Relaxed surfaces of K2S (Fm-3m)

Miller indices refer to the conventional cell with roughly a = 7.3 Å. A slab's termination, or an adsorbate's site, needn't be the most stable one. Unless it was free, the lattice is the bulk crystal's, which may come from another functional.

A (111) slab (8 K and 4 S atoms), relaxed in r2SCAN+rVV10:
12
Lattice="5.2031 0 0 -2.6015 4.506 0 0 0 30.4291" pbc="T T F"
K 2.602 1.502 7.786
S 0 0 8.818
K 0 3.004 9.911
K 0 0 12.02
S 0 3.004 13.091
K 2.602 1.502 14.153
K 0 3.004 16.276
S 2.602 1.502 17.338
K 0 0 18.409
K 2.602 1.502 20.518
S 0 0 21.611
K 0 3.004 22.643

A (110) slab (24 K and 12 S atoms), relaxed in r2SCAN+rVV10:
36
Lattice="5.2031 0 0 0 14.7166 0 0 0 31.1693" pbc="T T F"
K 2.602 1.794 7.799
K 2.602 12.923 7.799
S 0 0 7.956
K 0 5.324 10.342
K 0 9.392 10.342
S 2.602 3.645 10.411
S 2.602 11.071 10.411
K 0 1.787 10.461
K 0 12.93 10.461
S 0 7.358 12.843
K 2.602 5.523 12.946
K 2.602 9.194 12.946
K 2.602 1.834 13.02
K 2.602 12.882 13.02
S 0 0 13.073
K 0 1.887 15.585
S 2.602 3.755 15.585
K 0 5.564 15.585
K 0 9.153 15.585
S 2.602 10.962 15.585
K 0 12.83 15.585
S 0 0 18.096
K 2.602 1.834 18.149
K 2.602 12.882 18.149
K 2.602 5.523 18.223
K 2.602 9.194 18.223
S 0 7.358 18.326
K 0 1.787 20.709
K 0 12.93 20.709
S 2.602 3.645 20.759
K 0 5.324 20.827
K 0 9.392 20.827
S 2.602 11.071 20.759
S 0 0 23.213
K 2.602 1.794 23.371
K 2.602 12.923 23.371

A (331) slab (18 K and 9 S atoms), relaxed in r2SCAN+rVV10:
27
Lattice="5.2031 0 0 2.6015 11.3399 0 0 0 29.9089" pbc="T T F"
K 2.602 1.947 7.781
S 5.203 0.196 8.347
K 5.203 9.853 8.562
K 5.203 5.863 9.449
S 2.602 4.226 9.94
K 5.203 2.44 10.437
K 2.602 10.184 11.16
S 5.203 8.35 11.432
K 2.602 6.601 11.982
K 2.602 2.986 12.88
S 5.203 1.202 13.352
K 5.203 10.741 13.645
K 5.203 7.156 14.46
S 2.602 5.372 14.954
K 5.203 3.587 15.449
K 0 0.002 16.264
S 5.203 9.541 16.556
K 2.602 7.757 17.028
K 2.602 4.142 17.927
S 5.203 2.393 18.477
K 2.602 0.559 18.749
K 5.203 8.303 19.472
S 2.602 6.517 19.969
K 5.203 4.88 20.46
K 5.203 0.89 21.347
S 5.203 10.547 21.562
K 2.602 8.797 22.128
